Relaxed structures from a DFT study of interstitial H near the interface of amorphous Al2O3 on amorphous In3GaZn2O8

They can include metastable forms and reference structures, such as a clean host or a free molecule. Learned potentials proposed many of the starting structures, and made any amorphous part.

A periodic cell (Al52Ga10HIn30O158Zn20, charge -1), relaxed in r2SCAN:
271
Lattice="11 0 0 0 11 0 0 0 26.1985" pbc="T T T"
O 7.591 9.43 0.208
O 0.354 10.034 0.206
In 8.248 3.519 0.378
In 2.594 3.721 0.63
O 5.558 7.158 0.59
Zn 3.591 0.292 0.735
Zn 6.995 0.188 0.751
O 9.258 5.174 1.03
Ga 5.754 5.278 0.997
O 6.01 3.17 1.065
In 3.482 7.446 1.119
In 9.411 9.034 1.125
O 1.309 7.684 1.157
O 3.888 5.204 1.389
In 0.149 5.951 1.454
Zn 0.077 2.412 1.628
O 9.2 2.261 1.694
O 3.272 9.65 1.721
O 3.279 1.992 1.836
Zn 1.35 9.705 1.974
O 5.873 0.005 2.339
O 1.053 3.995 2.267
O 0.884 0.797 2.55
O 9.411 7.46 2.519
In 5.407 1.994 2.635
O 8.883 10.497 2.552
O 6.525 5.589 2.727
Zn 8.455 5.698 2.716
O 3.995 7.286 3.155
Zn 4.247 5.017 3.378
Ga 10.366 0.07 3.483
Ga 2.382 1.588 3.47
Zn 8.88 2.668 3.537
O 0.267 9.418 3.642
In 4.274 9.44 3.585
O 0.609 6.494 3.667
O 7.183 1.872 3.897
O 4.679 3.263 4.008
O 9.489 4.458 4.064
O 6.18 8.897 4.136
In 7.263 10.672 4.15
Ga 10.203 7.678 4.204
O 3.459 0.309 4.275
Zn 2.429 7.043 4.345
In 0.722 4.461 4.361
O 10.043 1.45 4.596
In 6.369 6.897 4.584
O 2.878 5.217 4.72
O 1.713 2.595 4.863
O 8.518 7.036 5.191
O 2.976 8.676 5.269
Zn 1.221 9.469 5.392
In 6.093 2.734 5.54
O 6.586 4.913 5.545
O 8.778 10.152 5.619
O 6.148 0.428 5.923
In 8.651 4.833 5.947
O 10.849 8.101 5.929
Zn 4.126 0.535 6.089
O 5.233 7.035 6.361
In 9.137 1.05 6.463
Zn 1.091 1.649 6.489
In 2.828 4.101 6.468
O 0.835 4.954 6.45
O 4.288 2.461 6.571
O 7.89 2.808 6.632
O 1.171 10.729 6.818
In 8.95 8.481 6.972
Zn 0.459 6.639 7.193
In 3.911 8.299 7.222
Zn 5.782 5.45 7.286
O 10.501 2.248 7.379
H 9.372 4.97 7.476
O 4.242 10.355 7.681
O 2.052 2.688 7.876
O 1.855 7.927 7.944
In 6.409 10.782 7.974
O 4.089 4.776 8.121
O 7.23 8.803 8.113
O 9.879 6.984 8.328
Ga 0.986 9.629 8.258
O 8.332 0.615 8.363
In 3.989 2.536 8.698
In 7.773 2.794 8.789
O 6.828 4.859 8.836
O 10.217 9.486 8.816
O 5.931 1.743 8.854
In 0.322 3.055 9.104
Zn 8.653 5.632 9.141
O 4.453 8.085 9.338
O 9.391 3.864 9.742
Zn 2.215 7.601 9.911
O 1.84 9.744 9.898
In 3.962 10.157 9.926
O 3.281 1.133 10.089
In 4.794 5.246 10.066
Ga 10.093 7.955 10.069
In 6.581 8.237 10.072
In 9.261 0.045 10.15
O 6.069 10.32 10.235
O 10.821 1.378 10.357
O 1.785 3.777 10.412
O 8.416 7.162 10.462
Zn 1.476 0.514 10.687
O 4.64 3.281 10.695
O 0.521 7.006 10.75
Zn 5.964 1.61 10.881
O 7.948 1.656 10.858
O 3.172 6.35 11.057
O 5.992 6.436 11.242
O 9.768 9.426 11.443
Ga 2.998 2.778 11.538
In 9.24 2.928 11.829
In 1.391 5.336 11.856
O 3.729 9.539 12.042
Zn 7.884 6.294 12.142
O 2.092 1.336 12.341
In 4.481 7.475 12.303
O 10.809 4.021 12.47
O 6.272 8.611 12.589
O 5.298 1.252 12.669
O 7.978 4.471 12.675
Zn 5.516 10.371 12.748
O 2.901 4.112 12.825
Ga 9.894 8.876 13.196
O 10.011 1.395 13.298
O 8.684 7.479 13.526
Ga 0.827 1.442 13.611
In 2.421 9.447 13.633
O 0.595 8.361 13.745
O 3.386 7.518 14.002
O 0.909 5.637 14.068
Ga 5.872 2.017 14.201
Al 10.948 4.203 14.196
O 5.656 3.864 14.28
Al 7.486 4.157 14.324
Zn 3.829 4.478 14.352
O 7.679 2.37 14.514
In 7.138 8.519 14.526
O 1.295 10.938 14.568
O 9.372 9.867 14.748
O 6.321 10.443 14.651
O 0.936 2.866 14.758
Al 0.742 7.08 14.962
In 9.151 1.029 15.193
O 9.485 4.42 15.202
O 7.281 5.641 15.386
O 3.059 9.38 15.709
Al 3.634 7.632 15.835
O 5.231 1.548 15.932
O 4.035 5.76 15.887
O 10.21 7.231 15.88
O 5.621 7.667 15.899
Al 8.952 5.977 15.992
O 1.92 6.897 16.233
Al 1.811 10.515 16.247
Al 6.138 0.046 16.274
O 3.001 3.517 16.284
Al 9.753 8.944 16.253
Al 5.75 5.84 16.381
Al 1.234 2.627 16.517
O 8.075 8.43 16.595
O 10.396 2.027 16.699
Al 2.369 5.19 16.672
O 7.829 0.357 16.773
O 2.074 1.124 16.864
Al 4.527 2.857 16.945
O 0.264 9.719 16.908
O 0.648 4.32 17.025
O 5.706 4.176 17.232
Al 9.764 3.605 17.279
O 5.486 9.832 17.374
Al 6.527 8.265 17.456
O 8.876 5.192 17.591
O 8.025 2.888 17.758
O 3.856 7.742 17.848
O 6.588 6.414 17.951
Al 7.246 4.448 18.099
O 2.578 10.245 18.211
Al 7.907 1.236 18.302
Al 4.075 9.396 18.323
O 4.191 2.028 18.446
O 2.539 5.302 18.43
Al 0.811 9.62 18.645
Al 2.532 1.126 18.693
O 1.423 2.577 18.762
Al 2.688 6.965 18.921
Al 1.077 4.379 19.034
O 6.459 0.623 19.134
O 10.185 3.504 19.119
O 1.307 8.006 19.138
O 6.81 8.562 19.218
O 9.303 0.899 19.343
O 10.131 9.104 19.258
O 0.028 5.772 19.424
O 0.766 0.216 19.521
Al 10.862 1.867 19.478
Al 7.186 6.831 19.669
Al 5.062 1.562 19.95
O 7.466 4.744 19.853
Al 9.412 5.048 19.884
Al 10.638 7.451 19.888
O 8.897 6.822 20.015
O 4.511 9.375 20.119
Al 9.454 10.371 20.238
Al 6.359 10.014 20.255
O 3.319 0.9 20.393
O 3.4 6.803 20.529
O 5.905 6.412 20.849
O 5.901 2.844 20.949
O 1.811 4.319 20.869
O 7.946 10.229 21.045
O 0.415 1.915 21.229
Al 6.121 4.651 21.284
Al 4.797 7.783 21.282
Al 0.932 0.201 21.42
O 5.546 0.38 21.354
O 2.052 9.825 21.518
Al 3.767 10.497 21.453
O 9.813 4.648 21.582
Al 2.915 5.503 21.609
O 0.124 7.446 21.603
O 10.389 10.418 21.711
O 6.142 8.797 21.951
Al 1.343 3.102 22.052
O 4.338 4.582 22.169
Al 6.502 1.678 22.278
Al 1.674 8.157 22.372
Al 0.077 5.762 22.484
O 3.593 8.268 22.58
Al 7.535 9.577 22.631
O 8.164 2.289 22.666
O 7.162 4.855 22.795
O 1.855 6.299 22.777
Al 8.808 4.107 22.942
O 2.736 2.42 22.979
O 0.599 4.039 23.303
O 3.953 10.914 23.261
O 0.99 0.415 23.391
O 8.963 8.908 23.444
Al 10.439 10.005 23.407
O 6.994 0.076 23.531
Al 4.125 3.404 23.478
O 5.573 2.389 23.651
O 9.78 5.894 23.729
Al 2.618 0.858 23.842
O 0.718 8.797 23.855
O 4.964 6.411 24.062
Al 8.56 1.52 24.241
Al 6.527 5.765 24.195
Al 4.098 7.878 24.209
Al 5.381 10.776 24.312
Al 9.218 7.388 24.396
O 9.823 0.313 24.555
O 9.329 3.356 24.578
O 7.515 7.127 24.787
O 5.343 9.08 24.8
Al 0.07 3.814 24.947
O 4.005 3.38 25.261
Al 0.515 0.574 25.367
O 2.78 8.012 25.352
O 2.33 0.589 25.516
Al 5.67 2.541 25.542
O 6.617 4.637 25.549
O 7.46 1.76 25.621
Al 0.984 8.38 25.628
O 5.168 0.74 25.79
O 0.434 2.299 25.849
O 10.22 7.75 25.799
Al 6.523 8.204 25.799
O 1.023 4.913 25.946

A periodic cell (Al52Ga10HIn30O158Zn20, net moment 1 μB), relaxed in r2SCAN:
271
Lattice="11 0 0 0 11 0 0 0 26.1985" pbc="T T T"
O 7.534 9.462 0.248
O 0.324 10.061 0.209
In 8.231 3.503 0.389
In 2.539 3.726 0.64
O 5.531 7.151 0.622
Zn 6.923 0.228 0.802
Zn 3.586 0.318 0.768
O 9.209 5.173 0.994
Ga 5.715 5.256 1.043
O 5.957 3.177 1.148
In 3.456 7.445 1.105
In 9.388 9.098 1.091
O 1.306 7.729 1.156
O 3.837 5.205 1.413
In 0.071 6.027 1.4
Zn 0.033 2.361 1.626
O 9.162 2.215 1.697
O 3.26 9.66 1.743
O 3.277 2.012 1.906
Zn 1.321 9.701 1.972
O 1.025 3.928 2.251
O 5.849 0.093 2.422
O 9.444 7.47 2.408
O 0.852 0.744 2.59
O 8.858 10.497 2.592
O 6.51 5.621 2.75
Zn 8.441 5.715 2.7
In 5.317 2.098 2.79
O 3.936 7.248 3.169
Zn 4.119 5.171 3.414
Ga 2.333 1.519 3.471
Zn 8.861 2.708 3.521
Ga 10.318 0.044 3.566
O 0.578 6.483 3.588
In 4.279 9.448 3.57
O 0.237 9.392 3.665
O 7.151 1.954 3.932
O 9.424 4.492 3.992
Ga 10.199 7.687 4.128
In 7.268 10.688 4.15
O 4.698 3.507 4.198
O 6.15 8.918 4.208
O 3.572 0.375 4.268
In 0.646 4.41 4.278
Zn 2.313 7.106 4.299
O 10.035 1.498 4.607
In 6.4 6.882 4.566
O 2.647 5.271 4.821
O 1.766 2.564 4.878
O 8.531 7.123 5.008
O 2.949 8.71 5.224
Zn 1.167 9.427 5.417
In 6.313 2.869 5.62
O 8.884 10.151 5.567
O 6.822 4.99 5.667
O 10.87 7.993 5.929
Zn 4.322 0.496 6.045
O 6.359 0.472 5.985
In 8.924 4.997 6.039
In 3.152 3.872 6.182
O 0.057 4.84 6.238
O 5.158 6.938 6.277
In 9.17 1.045 6.482
Zn 1.168 1.588 6.52
O 4.527 2.366 6.614
O 8.124 2.953 6.739
In 8.885 8.4 6.853
O 1.123 10.657 6.851
In 3.896 8.268 7.136
Zn 0.391 6.509 7.168
Zn 5.856 5.479 7.318
O 10.613 2.023 7.514
O 9.321 6.415 7.649
O 4.292 10.312 7.615
O 2.133 2.824 7.722
O 1.807 7.813 7.879
O 7.172 8.74 8
In 6.433 10.758 8.009
O 4.168 4.714 8.073
Ga 0.931 9.498 8.238
H 0.874 5.381 8.339
O 8.367 0.549 8.38
In 4.002 2.55 8.704
In 7.784 2.773 8.847
O 10.177 9.149 8.796
O 5.953 1.713 8.908
O 6.822 4.82 8.912
In 0.387 3.08 9.083
Zn 8.624 5.601 9.261
O 4.374 8.046 9.255
O 9.433 3.859 9.71
Zn 2.29 7.506 9.818
In 6.57 8.178 9.938
O 1.805 9.688 9.857
In 3.946 10.121 9.88
O 3.263 1.094 10.013
In 4.832 5.202 10.05
In 9.28 0.082 10.173
O 6.071 10.224 10.194
O 10.846 1.385 10.373
O 1.855 3.736 10.397
O 8.513 7.202 10.418
Ga 10.164 8.058 10.354
Zn 1.484 0.478 10.66
O 4.649 3.25 10.722
O 0.55 6.936 10.658
Zn 5.966 1.627 10.917
O 7.959 1.664 10.871
O 3.214 6.306 11.054
O 6.025 6.492 11.158
O 9.854 9.525 11.523
Ga 3.021 2.744 11.57
In 9.252 2.944 11.839
In 1.444 5.307 11.851
O 3.731 9.533 12.008
Zn 7.883 6.371 12.144
O 2.104 1.296 12.327
In 4.492 7.477 12.296
O 10.849 4.014 12.425
O 7.962 4.517 12.595
O 5.3 1.236 12.681
O 6.253 8.581 12.658
O 2.909 4.077 12.85
Zn 5.514 10.352 12.783
O 10.011 1.396 13.291
Ga 9.917 8.964 13.299
O 8.7 7.561 13.494
Ga 0.83 1.438 13.602
In 2.45 9.469 13.639
O 0.618 8.379 13.731
O 0.916 5.66 14.029
O 3.398 7.531 14.001
Ga 5.882 2.052 14.197
O 5.676 3.898 14.237
Al 10.954 4.223 14.154
Al 7.524 4.207 14.277
Zn 3.843 4.49 14.37
O 7.692 2.406 14.467
In 7.126 8.509 14.57
O 1.304 10.948 14.575
O 0.922 2.878 14.737
O 6.336 10.454 14.664
O 9.395 9.919 14.819
Al 0.743 7.092 14.948
O 9.439 4.489 15.035
In 9.136 1.072 15.206
O 7.271 5.7 15.345
O 3.057 9.39 15.716
Al 3.631 7.64 15.847
O 5.23 1.573 15.92
O 4.036 5.771 15.898
Al 8.96 5.97 15.949
O 10.199 7.252 15.858
O 5.609 7.684 15.93
O 1.912 6.897 16.224
Al 6.13 0.064 16.281
O 2.993 3.529 16.283
Al 9.752 8.957 16.309
Al 1.81 10.526 16.267
Al 5.757 5.855 16.38
Al 1.216 2.645 16.497
O 8.066 8.461 16.619
O 10.377 2.059 16.69
Al 2.36 5.199 16.688
O 7.814 0.393 16.785
O 2.046 1.145 16.878
Al 4.525 2.87 16.948
O 0.272 9.724 16.936
O 0.63 4.321 17.034
O 5.72 4.184 17.213
Al 9.762 3.585 17.381
O 5.479 9.852 17.388
O 8.871 5.168 17.53
Al 6.519 8.28 17.481
O 8.022 2.889 17.817
O 3.842 7.758 17.862
O 6.598 6.416 17.958
Al 7.246 4.461 18.108
O 2.572 10.265 18.218
Al 7.896 1.233 18.336
Al 4.069 9.413 18.341
O 4.189 2.041 18.449
O 2.528 5.312 18.444
Al 2.525 1.145 18.709
Al 0.814 9.632 18.674
O 1.411 2.586 18.807
Al 2.686 6.974 18.942
Al 1.082 4.386 19.075
O 6.448 0.623 19.163
O 10.175 3.506 19.178
O 1.304 8.013 19.163
O 6.797 8.565 19.24
O 10.126 9.108 19.272
O 9.303 0.897 19.364
O 0.013 5.77 19.444
Al 10.862 1.866 19.533
O 0.762 0.22 19.56
Al 7.182 6.832 19.684
O 7.469 4.761 19.864
Al 9.406 5.055 19.949
Al 10.635 7.455 19.908
Al 5.051 1.572 19.962
O 8.893 6.828 20.034
O 4.501 9.388 20.137
Al 6.349 10.021 20.282
Al 9.448 10.369 20.262
O 3.324 0.91 20.4
O 3.396 6.804 20.547
O 1.803 4.331 20.899
O 5.898 6.421 20.865
O 5.881 2.865 20.96
O 7.939 10.229 21.07
O 0.403 1.918 21.276
Al 6.103 4.666 21.311
Al 4.789 7.793 21.294
O 5.539 0.395 21.384
Al 0.918 0.205 21.465
O 2.048 9.842 21.548
Al 3.762 10.512 21.477
O 9.803 4.649 21.631
Al 2.907 5.517 21.64
O 0.116 7.447 21.625
O 10.377 10.415 21.741
O 6.127 8.811 21.971
Al 1.337 3.111 22.086
O 4.327 4.595 22.203
Al 6.468 1.709 22.293
Al 1.666 8.168 22.391
Al 0.074 5.769 22.526
O 3.586 8.278 22.588
O 8.133 2.291 22.683
Al 7.519 9.583 22.655
O 7.147 4.861 22.824
O 1.85 6.315 22.807
O 2.729 2.42 22.998
Al 8.781 4.088 22.969
O 0.604 4.054 23.336
O 3.948 10.921 23.292
O 0.981 0.428 23.434
Al 10.406 9.996 23.433
Al 4.104 3.414 23.509
O 8.935 8.897 23.475
O 7 0.086 23.575
O 5.549 2.398 23.682
O 9.783 5.891 23.774
Al 2.617 0.867 23.879
O 0.705 8.812 23.864
O 4.953 6.423 24.091
Al 8.488 1.478 24.25
Al 6.504 5.753 24.235
Al 4.094 7.895 24.215
Al 5.375 10.79 24.347
Al 9.197 7.377 24.427
O 9.792 0.314 24.569
O 9.303 3.353 24.595
O 7.503 7.105 24.849
O 5.338 9.087 24.82
Al 0.03 3.844 24.966
O 3.965 3.382 25.293
Al 0.496 0.598 25.356
O 2.77 8.038 25.351
O 2.316 0.61 25.556
O 7.418 1.774 25.649
Al 5.644 2.578 25.589
O 6.547 4.59 25.571
Al 0.977 8.407 25.627
O 5.149 0.753 25.825
O 10.22 7.762 25.807
Al 6.501 8.203 25.834
O 0.424 2.321 25.86
O 0.982 4.949 25.966

A periodic cell (Al52Ga10HIn30O158Zn20, charge +1), relaxed in r2SCAN:
271
Lattice="11 0 0 0 11 0 0 0 26.1985" pbc="T T T"
O 7.579 9.417 0.246
O 0.402 10.115 0.221
In 8.329 3.506 0.302
In 2.574 3.731 0.582
O 5.6 7.11 0.605
Zn 3.57 0.343 0.748
Zn 6.929 0.159 0.782
Ga 5.765 5.226 1.025
O 9.311 5.169 1.026
O 6.01 3.176 1.095
In 3.54 7.459 1.134
In 9.431 9.128 1.134
O 1.378 7.747 1.218
O 3.884 5.201 1.42
In 0.174 6.027 1.434
Zn 0.083 2.484 1.589
O 9.209 2.292 1.714
O 3.298 9.688 1.733
O 3.291 2.037 1.864
Zn 1.368 9.769 1.98
O 1.067 4.037 2.286
O 5.858 0.03 2.419
O 9.434 7.497 2.489
O 0.888 0.858 2.563
O 8.865 10.555 2.569
In 5.403 2.039 2.668
O 6.562 5.585 2.743
Zn 8.468 5.745 2.66
O 4.094 7.31 3.192
Zn 4.11 4.956 3.371
Ga 10.355 0.159 3.467
Ga 2.38 1.644 3.481
Zn 8.877 2.747 3.526
O 0.237 9.48 3.644
In 4.298 9.528 3.577
O 0.627 6.542 3.704
O 7.188 1.945 3.926
O 4.645 3.276 4.066
O 9.499 4.52 4.111
Ga 10.214 7.736 4.152
In 7.27 10.731 4.159
O 3.429 0.353 4.318
In 0.695 4.472 4.346
Zn 2.465 7.094 4.274
O 6.152 8.973 4.279
In 6.238 6.912 4.489
O 10.052 1.531 4.602
O 2.82 5.263 4.78
O 1.722 2.632 4.905
O 8.479 7.1 5.138
O 2.921 8.734 5.228
Zn 1.205 9.592 5.356
In 6.128 2.807 5.565
O 6.55 4.966 5.572
O 8.799 10.246 5.603
In 8.594 4.967 5.93
O 10.818 8.136 5.926
O 6.213 0.524 5.965
Zn 4.18 0.608 6.08
O 5.148 7.01 6.307
In 9.155 1.14 6.464
Zn 1.057 1.649 6.497
In 2.813 4.05 6.467
O 0.75 4.945 6.491
O 4.338 2.504 6.617
O 7.949 2.97 6.688
Zn 0.88 6.757 6.764
In 8.885 8.516 6.813
O 0.962 10.73 6.861
In 3.939 8.373 7.138
O 10.492 2.398 7.348
Zn 5.688 5.461 7.289
H 10.293 5.369 7.6
O 9.446 5.87 7.642
O 4.253 10.396 7.655
O 2.056 2.634 7.88
O 1.902 7.928 7.865
O 7.197 8.736 7.975
In 6.426 10.776 7.962
O 4.024 4.776 8.15
Ga 0.904 9.548 8.245
O 8.375 0.58 8.365
In 3.975 2.515 8.727
O 10.165 9.022 8.709
In 7.737 2.757 8.819
O 5.926 1.704 8.896
O 6.74 4.817 8.86
In 0.327 2.957 9.159
O 4.407 8.08 9.266
Zn 8.52 5.484 9.388
O 9.357 3.762 9.794
Zn 2.28 7.546 9.834
In 6.555 8.169 9.907
O 1.806 9.653 9.858
In 3.977 10.122 9.912
O 3.307 1.077 10.114
In 4.786 5.207 10.087
In 9.151 0.058 10.234
O 10.863 1.162 10.182
O 6.133 10.226 10.154
Ga 10.151 8.011 10.31
O 1.805 3.709 10.415
O 8.494 7.157 10.354
O 0.528 6.873 10.573
Zn 1.507 0.408 10.711
O 4.627 3.251 10.721
Zn 5.911 1.615 10.923
O 7.899 1.635 10.916
O 3.186 6.333 11.064
O 6.01 6.501 11.152
O 9.812 9.47 11.481
Ga 2.994 2.726 11.581
In 1.412 5.287 11.834
In 9.123 2.949 11.934
O 3.73 9.539 12.023
Zn 7.834 6.416 12.155
O 2.051 1.294 12.341
In 4.484 7.484 12.31
O 10.804 3.965 12.408
O 7.877 4.553 12.584
O 5.266 1.232 12.698
O 6.246 8.582 12.672
O 2.899 4.078 12.843
Zn 5.501 10.352 12.836
O 9.977 1.351 13.27
Ga 9.906 8.96 13.284
O 8.687 7.565 13.48
Ga 0.789 1.427 13.621
O 0.61 8.374 13.697
In 2.439 9.472 13.652
O 0.884 5.658 13.982
O 3.386 7.53 14.008
Al 10.93 4.219 14.129
Ga 5.869 2.06 14.2
O 5.657 3.902 14.264
Al 7.498 4.232 14.282
O 7.693 2.417 14.411
Zn 3.822 4.494 14.373
In 7.123 8.501 14.587
O 1.279 10.94 14.589
O 0.888 2.878 14.738
O 6.34 10.452 14.678
O 9.393 9.912 14.81
Al 0.736 7.084 14.919
O 9.404 4.509 14.969
In 9.112 1.069 15.209
O 7.256 5.719 15.348
O 3.047 9.388 15.718
O 10.192 7.246 15.832
O 5.234 1.576 15.924
O 4.031 5.769 15.908
Al 8.958 5.959 15.935
Al 3.622 7.637 15.856
O 5.604 7.686 15.944
O 1.896 6.88 16.202
Al 6.123 0.063 16.294
O 2.981 3.525 16.28
Al 9.756 8.948 16.3
Al 1.799 10.519 16.279
Al 5.751 5.857 16.397
Al 1.199 2.641 16.498
O 8.069 8.465 16.622
O 10.357 2.061 16.692
Al 2.352 5.195 16.692
O 7.808 0.399 16.791
O 2.028 1.141 16.884
Al 4.521 2.874 16.948
O 0.265 9.71 16.948
O 0.618 4.31 17.056
O 5.722 4.183 17.226
Al 9.761 3.57 17.435
O 5.481 9.85 17.401
O 8.873 5.149 17.506
Al 6.527 8.28 17.491
O 8.021 2.877 17.849
O 3.835 7.758 17.857
O 6.611 6.412 17.97
Al 7.255 4.458 18.115
O 2.572 10.255 18.22
Al 7.903 1.218 18.354
O 4.187 2.026 18.441
O 2.529 5.31 18.444
Al 4.073 9.408 18.354
Al 2.521 1.131 18.71
Al 0.816 9.615 18.685
O 1.407 2.574 18.82
Al 2.7 6.967 18.95
Al 1.099 4.376 19.092
O 6.459 0.598 19.183
O 10.168 3.495 19.23
O 1.314 7.996 19.173
O 6.823 8.561 19.246
O 10.141 9.091 19.302
O 9.312 0.883 19.381
O 0.023 5.747 19.497
O 0.772 0.207 19.574
Al 10.87 1.853 19.557
Al 7.208 6.832 19.69
Al 5.051 1.543 19.944
O 7.495 4.749 19.874
Al 10.658 7.442 19.942
Al 9.419 5.048 20.023
O 8.911 6.82 20.071
O 4.523 9.371 20.148
Al 6.373 9.999 20.305
Al 9.469 10.356 20.285
O 3.346 0.879 20.396
O 3.436 6.794 20.538
O 5.897 2.847 20.925
O 1.852 4.311 20.882
O 5.928 6.409 20.867
O 7.963 10.212 21.098
O 0.422 1.91 21.293
Al 6.116 4.656 21.289
Al 4.817 7.777 21.299
O 5.553 0.371 21.407
Al 0.936 0.194 21.474
Al 3.776 10.482 21.493
Al 2.953 5.499 21.621
O 2.064 9.829 21.563
O 9.78 4.672 21.731
O 0.157 7.431 21.653
O 10.4 10.404 21.763
O 6.166 8.78 21.971
Al 1.397 3.093 22.075
Al 6.449 1.707 22.24
O 4.369 4.572 22.181
Al 1.709 8.155 22.412
Al 0.162 5.763 22.569
O 3.631 8.284 22.596
O 8.141 2.146 22.684
Al 7.58 9.495 22.662
O 7.17 4.779 22.799
O 1.939 6.318 22.797
Al 8.731 3.878 22.909
O 2.791 2.388 22.962
O 0.712 4.063 23.311
O 3.962 10.892 23.317
O 0.998 0.417 23.447
Al 4.147 3.396 23.489
O 9.015 8.856 23.487
Al 10.481 9.978 23.457
O 7.048 10.969 23.639
O 5.591 2.362 23.663
Al 2.636 0.865 23.875
O 0.768 8.795 23.9
O 10.147 5.955 23.999
O 5.035 6.408 24.06
Al 8.371 1.207 24.223
Al 6.58 5.721 24.207
Al 4.132 7.851 24.219
Al 5.386 10.732 24.361
Al 9.323 7.376 24.491
O 9.813 0.271 24.59
O 9.308 3.494 24.555
O 7.601 7.062 24.82
O 5.38 9.037 24.828
Al 0.006 4.068 24.906
O 4.032 3.391 25.267
Al 0.497 0.691 25.365
O 2.829 8.02 25.381
O 2.322 0.74 25.559
O 7.461 1.734 25.646
Al 5.695 2.562 25.564
O 6.619 4.577 25.551
Al 1.042 8.431 25.673
O 5.18 0.73 25.825
O 0.383 2.44 25.819
Al 6.57 8.149 25.805
O 10.271 7.825 25.906
O 1.083 5.011 25.97
